Relaxed crystal structures

MnFeGaS4 (I-4), relaxed in r2SCAN:
{"group": "I-4", "cell": {"a": 5.368, "c": 10.387}, "sites": [["Mn", "2a", 0, 0, 0], ["Ga", "2b", 0, 0, 0.5], ["Fe", "2c", 0, 0.5, 0.25], ["S", "8g", 0.2553, 0.2572, 0.1294]]}

MnFeGaS4 (I-4), relaxed in HSE06:
{"group": "I-4", "cell": {"a": 5.446, "c": 10.439}, "sites": [["Mn", "2a", 0, 0, 0], ["Ga", "2b", 0, 0, 0.5], ["Fe", "2c", 0, 0.5, 0.25], ["S", "8g", 0.2564, 0.2634, 0.1293]]}

LaMnFeS4 (P4/nbm), relaxed in r2SCAN:
{"group": "P4/nbm", "origin": 1, "cell": {"a": 7.261, "c": 5.985}, "sites": [["La", "2a", 0, 0, 0], ["Fe", "2c", 0, 0.5, 0], ["Mn", "2d", 0, 0.5, 0.5], ["S", "8m", 0.1711, 0.6711, 0.2377]]}
